Relaxed surfaces of MnTi5C6 (C2/m)

Miller indices refer to the conventional cell with roughly a = 5.3 Å, b = 9.1 Å, c = 5.3 Å, beta = 109.5°. A slab's termination, or an adsorbate's site, needn't be the most stable one. Unless it was free, the lattice is the bulk crystal's, which may come from another functional.

A (131) slab (24 C, 4 Mn and 20 Ti atoms), relaxed in r2SCAN:
48
Lattice="6.7898 0 0 2.7122 8.1491 0 0 0 21.1975" pbc="T T F"
C 6.442 2.375 7.339
Ti 5.777 0.325 7.442
C 3.738 1.016 7.355
Ti 1.704 1.698 7.45
Ti 4.402 3.071 7.44
C 2.377 3.759 7.37
C 5.053 5.104 7.372
C 7.83 6.444 7.365
Ti 5.763 7.122 7.446
C 3.732 7.782 7.388
Ti 7.135 4.425 7.458
Mn 3.053 5.765 7.565
C 5.742 0.348 9.505
Mn 3.739 1.019 9.538
C 1.725 1.694 9.514
Ti 6.446 2.379 9.538
C 4.411 3.034 9.513
Ti 2.368 3.726 9.542
C 7.131 4.415 9.542
Ti 5.104 5.084 9.547
C 3.049 5.767 9.509
Ti 7.793 6.454 9.543
C 5.772 7.151 9.512
Ti 3.733 7.818 9.539
Ti 5.756 0.35 11.65
C 3.729 1.018 11.656
Ti 1.702 1.707 11.655
C 6.448 2.399 11.684
Ti 4.414 3.054 11.66
C 2.345 3.739 11.683
Mn 7.121 4.414 11.659
C 5.117 5.085 11.692
Ti 3.049 5.764 11.658
C 7.8 6.432 11.685
Ti 5.778 7.128 11.655
C 3.733 7.815 11.689
Mn 3.729 7.817 13.632
Ti 3.725 1.008 13.739
Ti 2.366 3.736 13.748
C 5.807 0.329 13.826
C 1.693 1.674 13.828
Ti 6.458 2.362 13.757
C 7.122 4.417 13.843
Ti 5.083 5.108 13.755
C 3.05 5.8 13.81
Ti 7.809 6.46 13.752
C 5.742 7.138 13.832
C 4.417 3.058 13.858

A (131) slab with H added as an adsorbate (24 C, 1 H, 4 Mn and 20 Ti atoms, net moment 0.8 μB), relaxed in r2SCAN with the first 24 atoms held:
49
Lattice="6.7898 0 0 2.7122 8.1491 0 0 0 21.1975" pbc="T T F"
C 3.738 1.016 6.105
C 6.442 2.375 6.089
C 2.377 3.759 6.12
C 5.053 5.104 6.122
C 7.83 6.444 6.115
C 3.732 7.782 6.138
Ti 5.777 0.325 6.192
Ti 1.704 1.698 6.2
Ti 4.402 3.071 6.19
Ti 7.135 4.425 6.208
Ti 5.763 7.122 6.196
Mn 3.053 5.765 6.315
C 5.742 0.348 8.255
Mn 3.739 1.019 8.288
C 1.725 1.694 8.264
Ti 6.446 2.379 8.288
C 4.411 3.034 8.263
Ti 2.368 3.726 8.292
C 7.131 4.415 8.292
Ti 5.104 5.084 8.297
C 3.049 5.767 8.259
Ti 7.793 6.454 8.293
C 5.772 7.151 8.262
Ti 3.733 7.818 8.289
Ti 5.769 0.348 10.404
C 3.733 1.017 10.402
Ti 1.702 1.694 10.392
C 6.451 2.397 10.433
Ti 4.416 3.048 10.405
C 2.346 3.739 10.44
Mn 7.128 4.41 10.407
C 5.117 5.086 10.448
Ti 3.054 5.771 10.42
C 7.808 6.431 10.443
Ti 5.77 7.138 10.396
C 3.741 7.812 10.417
Mn 3.759 7.873 12.426
Ti 3.74 1.007 12.489
Ti 6.454 2.358 12.508
Ti 2.355 3.684 12.485
Ti 5.129 5.083 12.488
Ti 7.768 6.474 12.491
C 5.793 0.343 12.59
C 1.701 1.689 12.597
C 4.424 3.054 12.603
C 7.124 4.41 12.594
C 3.064 5.818 12.65
C 5.766 7.141 12.603
H 3.087 5.687 13.759

A (131) slab with S added as an adsorbate (24 C, 4 Mn, 1 S and 20 Ti atoms, net moment 0.1 μB), relaxed in r2SCAN with the first 24 atoms held:
49
Lattice="6.7898 0 0 2.7122 8.1491 0 0 0 21.1975" pbc="T T F"
C 3.738 1.016 6.105
C 6.442 2.375 6.089
C 2.377 3.759 6.12
C 5.053 5.104 6.122
C 7.83 6.444 6.115
C 3.732 7.782 6.138
Ti 5.777 0.325 6.192
Ti 1.704 1.698 6.2
Ti 4.402 3.071 6.19
Ti 7.135 4.425 6.208
Ti 5.763 7.122 6.196
Mn 3.053 5.765 6.315
C 5.742 0.348 8.255
Mn 3.739 1.019 8.288
C 1.725 1.694 8.264
Ti 6.446 2.379 8.288
C 4.411 3.034 8.263
Ti 2.368 3.726 8.292
C 7.131 4.415 8.292
Ti 5.104 5.084 8.297
C 3.049 5.767 8.259
Ti 7.793 6.454 8.293
C 5.772 7.151 8.262
Ti 3.733 7.818 8.289
Ti 5.757 0.349 10.395
C 3.731 1.016 10.396
Ti 1.707 1.713 10.39
C 6.45 2.396 10.424
Ti 4.411 3.053 10.412
C 2.348 3.737 10.439
Mn 7.118 4.41 10.418
C 7.796 6.429 10.446
Ti 5.779 7.128 10.406
C 3.738 7.821 10.436
C 5.117 5.079 10.455
Ti 3.045 5.755 10.459
Mn 3.761 7.892 12.362
Ti 3.744 1.005 12.481
Ti 6.449 2.351 12.496
Ti 2.349 3.68 12.544
Ti 5.106 5.074 12.536
C 3.066 5.866 12.518
Ti 7.766 6.464 12.527
C 5.809 0.341 12.565
C 1.701 1.68 12.587
C 4.438 3.028 12.581
C 7.105 4.407 12.555
C 5.761 7.145 12.583
S 2.999 5.49 14.22

A (131) slab with S added as an adsorbate (24 C, 4 Mn, 1 S and 20 Ti atoms, net moment 0.2 μB), relaxed in r2SCAN with the first 24 atoms held:
49
Lattice="6.7898 0 0 2.7122 8.1491 0 0 0 21.1975" pbc="T T F"
C 3.738 1.016 6.105
C 6.442 2.375 6.089
C 2.377 3.759 6.12
C 5.053 5.104 6.122
C 7.83 6.444 6.115
C 3.732 7.782 6.138
Ti 5.777 0.325 6.192
Ti 1.704 1.698 6.2
Ti 4.402 3.071 6.19
Ti 7.135 4.425 6.208
Ti 5.763 7.122 6.196
Mn 3.053 5.765 6.315
C 5.742 0.348 8.255
Mn 3.739 1.019 8.288
C 1.725 1.694 8.264
Ti 6.446 2.379 8.288
C 4.411 3.034 8.263
Ti 2.368 3.726 8.292
C 7.131 4.415 8.292
Ti 5.104 5.084 8.297
C 3.049 5.767 8.259
Ti 7.793 6.454 8.293
C 5.772 7.151 8.262
Ti 3.733 7.818 8.289
Ti 5.741 0.346 10.391
C 3.73 1.02 10.42
Ti 1.704 1.704 10.4
C 6.448 2.398 10.423
Ti 4.412 3.047 10.408
C 2.345 3.736 10.429
Mn 7.124 4.41 10.414
Ti 3.044 5.76 10.408
C 7.795 6.43 10.441
C 3.724 7.814 10.432
C 5.116 5.077 10.455
Ti 5.779 7.119 10.456
Mn 3.652 7.853 12.355
Ti 3.742 1.032 12.54
Ti 6.469 2.362 12.491
Ti 2.359 3.727 12.491
Ti 5.08 5.06 12.536
Ti 7.849 6.44 12.546
C 5.676 7.152 12.525
C 5.833 0.346 12.56
C 1.684 1.685 12.569
C 4.413 3.056 12.601
C 7.128 4.401 12.567
C 3.033 5.791 12.56
S 6.065 7.126 14.229

A (131) slab with S added as an adsorbate (24 C, 4 Mn, 1 S and 20 Ti atoms), relaxed in r2SCAN with the first 24 atoms held:
49
Lattice="6.7898 0 0 2.7122 8.1491 0 0 0 21.1975" pbc="T T F"
C 3.738 1.016 6.105
C 6.442 2.375 6.089
C 2.377 3.759 6.12
C 5.053 5.104 6.122
C 7.83 6.444 6.115
C 3.732 7.782 6.138
Ti 5.777 0.325 6.192
Ti 1.704 1.698 6.2
Ti 4.402 3.071 6.19
Ti 7.135 4.425 6.208
Ti 5.763 7.122 6.196
Mn 3.053 5.765 6.315
C 5.742 0.348 8.255
Mn 3.739 1.019 8.288
C 1.725 1.694 8.264
Ti 6.446 2.379 8.288
C 4.411 3.034 8.263
Ti 2.368 3.726 8.292
C 7.131 4.415 8.292
Ti 5.104 5.084 8.297
C 3.049 5.767 8.259
Ti 7.793 6.454 8.293
C 5.772 7.151 8.262
Ti 3.733 7.818 8.289
Ti 5.768 0.347 10.404
C 3.732 1.017 10.396
Ti 1.705 1.693 10.394
C 6.45 2.398 10.43
Ti 4.418 3.051 10.407
C 2.348 3.73 10.442
Mn 7.121 4.411 10.413
Ti 3.055 5.771 10.444
C 7.8 6.428 10.44
Ti 5.773 7.131 10.407
C 3.74 7.817 10.428
C 5.123 5.08 10.453
Mn 3.751 7.85 12.416
Ti 3.751 1.007 12.484
Ti 6.451 2.356 12.506
Ti 2.348 3.662 12.496
Ti 5.116 5.087 12.538
C 3.057 5.823 12.512
Ti 7.766 6.473 12.512
C 5.787 0.359 12.56
C 1.697 1.681 12.599
C 4.421 3.053 12.602
C 7.122 4.41 12.583
C 5.793 7.146 12.57
S 3.279 6.149 14.201
